Relaxed crystal structures

Ca2PtN2 (I4/mmm), relaxed in r2SCAN+rVV10:
{"group": "I4/mmm", "cell": {"a": 3.569, "c": 12.447}, "sites": [["Ca", "4e", 0, 0, 0.3475], ["Pt", "2a", 0, 0, 0], ["N", "4e", 0, 0, 0.1537]]}

Ca2PtN2 (Immm), relaxed in r2SCAN+rVV10:
{"group": "Immm", "cell": {"a": 4.824, "b": 3.311, "c": 9.261}, "sites": [["Ca", "4i", 0, 0, 0.3215], ["Pt", "2a", 0, 0, 0], ["N", "4j", 0.5, 0, 0.354]]}

Ca2PtN2 (C2/m), relaxed in r2SCAN+rVV10:
{"group": "I2/m", "cell": {"a": 4.971, "b": 3.367, "c": 9.087, "beta": 106.88}, "sites": [["Ca", "4i", 0.0396, 0, 0.3265], ["Pt", "2a", 0, 0, 0], ["N", "4i", 0.5751, 0, 0.369]]}
